Relaxed crystal structures

Co2NbGa (F-43m), relaxed in r2SCAN:
{"group": "F-43m", "cell": {"a": 6.015}, "sites": [["Co", "4a", 0, 0, 0], ["Co", "4c", 0.25, 0.25, 0.25], ["Nb", "4b", 0.5, 0.5, 0.5], ["Ga", "4d", 0.75, 0.75, 0.75]]}

Pr4Co2Sn5 (C2/m), relaxed in r2SCAN:
{"group": "C2/m", "cell": {"a": 14.37, "b": 4.55, "c": 11.102, "beta": 128.73}, "sites": [["Pr", "4i", 0.0629, 0, 0.7184], ["Pr", "4i", 0.3316, 0, 0.715], ["Co", "4i", 0.2299, 0, 0.1426], ["Sn", "2a", 0, 0, 0], ["Sn", "4i", 0.3477, 0, 0.022], ["Sn", "4i", 0.3748, 0, 0.4478]]}

ZrFeIr (Imma), relaxed in r2SCAN:
{"group": "Imma", "cell": {"a": 4.912, "b": 5.39, "c": 7.196}, "sites": [["Zr", "4e", 0, 0.25, 0.622], ["Fe", "4c", 0.25, 0.25, 0.25], ["Ir", "4a", 0, 0, 0]]}

La4Co2Sn5 (C2/m), relaxed in r2SCAN:
{"group": "C2/m", "cell": {"a": 16.589, "b": 4.731, "c": 7.914, "beta": 109.56}, "sites": [["La", "4i", 0.3506, 0, 0.0398], ["La", "4i", 0.5919, 0, 0.3899], ["Co", "4i", 0.222, 0, 0.6242], ["Sn", "2a", 0, 0, 0], ["Sn", "4i", 0.0731, 0, 0.6652], ["Sn", "4i", 0.2095, 0, 0.2778]]}
